Relaxed surfaces of Sc3Cu2Ga (P-3m1)

Miller indices refer to the conventional cell with roughly a = 4.7 Å, c = 11.4 Å. A slab's termination, or an adsorbate's site, needn't be the most stable one. Unless it was free, the lattice is the bulk crystal's, which may come from another functional.

A (11-20) slab (16 Cu, 8 Ga and 24 Sc atoms), relaxed in r2SCAN:
48
Lattice="8.0268 0 0 0 11.3456 0 0 0 21.8514" pbc="T T F"
Sc 2.649 0.905 7.406
Sc 7.982 2.783 7.358
Ga 2.652 3.746 7.42
Sc 5.325 4.723 7.382
Sc 2.702 6.622 7.382
Ga 5.375 7.599 7.42
Sc 0.045 8.563 7.358
Sc 5.378 10.44 7.406
Cu 5.297 1.913 7.747
Cu 0 5.673 7.75
Cu 2.73 9.432 7.747
Cu 0 0 7.758
Cu 4.013 0 9.512
Cu 1.281 1.9 9.523
Cu 6.746 9.445 9.523
Ga 6.67 3.781 9.634
Ga 1.357 7.564 9.634
Cu 4.013 5.673 9.66
Sc 6.655 0.897 9.808
Sc 1.344 4.711 9.831
Sc 6.683 6.634 9.831
Sc 1.372 10.448 9.808
Sc 3.962 2.775 9.857
Sc 4.065 8.571 9.857
Sc 2.641 0.897 12.043
Sc 7.975 2.775 11.994
Sc 5.358 4.711 12.021
Sc 2.669 6.634 12.021
Sc 0.052 8.571 11.994
Sc 5.386 10.448 12.043
Ga 2.657 3.781 12.217
Cu 0 5.673 12.192
Ga 5.37 7.564 12.217
Cu 0 0 12.34
Cu 5.294 1.9 12.329
Cu 2.733 9.445 12.329
Cu 4.013 0 14.093
Cu 1.283 1.913 14.104
Cu 4.013 5.673 14.102
Cu 6.744 9.432 14.104
Sc 6.662 0.905 14.445
Ga 6.665 3.746 14.431
Ga 1.362 7.599 14.431
Sc 1.364 10.44 14.445
Sc 3.968 2.783 14.493
Sc 1.311 4.723 14.47
Sc 6.715 6.622 14.47
Sc 4.059 8.563 14.493

A (11-20) slab with Cl added as an adsorbate (1 Cl, 16 Cu, 8 Ga and 24 Sc atoms), relaxed in r2SCAN with the first 24 atoms held:
49
Lattice="8.0268 0 0 0 11.3456 0 0 0 21.8514" pbc="T T F"
Sc 7.982 2.783 6.108
Sc 5.325 4.723 6.132
Sc 2.702 6.622 6.132
Sc 0.045 8.563 6.108
Sc 2.649 0.905 6.156
Ga 2.652 3.746 6.17
Ga 5.375 7.599 6.17
Sc 5.378 10.44 6.156
Cu 0 0 6.508
Cu 5.297 1.913 6.497
Cu 0 5.673 6.5
Cu 2.73 9.432 6.497
Cu 4.013 0 8.262
Cu 1.281 1.9 8.273
Cu 6.746 9.445 8.273
Ga 6.67 3.781 8.384
Cu 4.013 5.673 8.41
Ga 1.357 7.564 8.384
Sc 6.655 0.897 8.558
Sc 3.962 2.775 8.607
Sc 1.344 4.711 8.581
Sc 6.683 6.634 8.581
Sc 4.065 8.571 8.607
Sc 1.372 10.448 8.558
Sc 7.969 2.775 10.745
Sc 0.049 8.546 10.733
Sc 2.656 0.886 10.772
Sc 5.356 4.728 10.764
Sc 2.661 6.62 10.757
Sc 5.379 10.47 10.775
Ga 2.649 3.776 11.021
Cu 0.044 5.598 11.025
Ga 5.36 7.593 10.962
Cu 5.27 1.941 11.098
Cu 2.752 9.427 11.067
Cu 8.013 11.32 11.073
Cu 3.971 0.037 12.836
Cu 1.275 1.804 12.769
Cu 4.051 5.784 12.8
Cu 6.725 9.447 12.823
Ga 6.648 3.776 13.131
Sc 6.628 0.894 13.173
Sc 6.752 6.661 13.202
Ga 1.436 7.534 13.159
Sc 4.087 8.617 13.246
Sc 1.333 10.365 13.163
Sc 3.959 2.797 13.348
Sc 1.318 4.681 13.355
Cl 2.645 3.739 15.256

A (11-20) slab with OH added as an adsorbate (16 Cu, 8 Ga, 1 H, 1 O and 24 Sc atoms), relaxed in r2SCAN with the first 24 atoms held:
50
Lattice="8.0268 0 0 0 11.3456 0 0 0 21.8514" pbc="T T F"
Sc 7.982 2.783 6.108
Sc 5.325 4.723 6.132
Sc 2.702 6.622 6.132
Sc 0.045 8.563 6.108
Sc 2.649 0.905 6.156
Ga 2.652 3.746 6.17
Ga 5.375 7.599 6.17
Sc 5.378 10.44 6.156
Cu 0 0 6.508
Cu 5.297 1.913 6.497
Cu 0 5.673 6.5
Cu 2.73 9.432 6.497
Cu 4.013 0 8.262
Cu 1.281 1.9 8.273
Cu 6.746 9.445 8.273
Ga 6.67 3.781 8.384
Cu 4.013 5.673 8.41
Ga 1.357 7.564 8.384
Sc 6.655 0.897 8.558
Sc 3.962 2.775 8.607
Sc 1.344 4.711 8.581
Sc 6.683 6.634 8.581
Sc 4.065 8.571 8.607
Sc 1.372 10.448 8.558
Sc 0.053 8.545 10.743
Sc 2.649 0.89 10.778
Sc 7.96 2.784 10.758
Sc 5.36 4.728 10.773
Sc 2.664 6.623 10.752
Sc 5.375 10.475 10.773
Ga 2.66 3.779 11.007
Cu 0.045 5.619 11.001
Ga 5.363 7.596 10.965
Cu 5.257 1.946 11.098
Cu 2.753 9.436 11.068
Cu 8.014 11.32 11.079
Cu 3.958 0.043 12.839
Cu 1.248 1.764 12.772
Cu 4.076 5.84 12.796
Cu 6.716 9.455 12.824
Sc 6.612 0.898 13.175
Ga 6.636 3.775 13.166
Sc 6.771 6.664 13.199
Ga 1.47 7.511 13.178
Sc 1.323 10.351 13.173
Sc 4.099 8.632 13.251
Sc 3.923 2.837 13.374
Sc 1.359 4.648 13.364
O 2.716 3.857 14.714
H 3.126 4.445 15.357
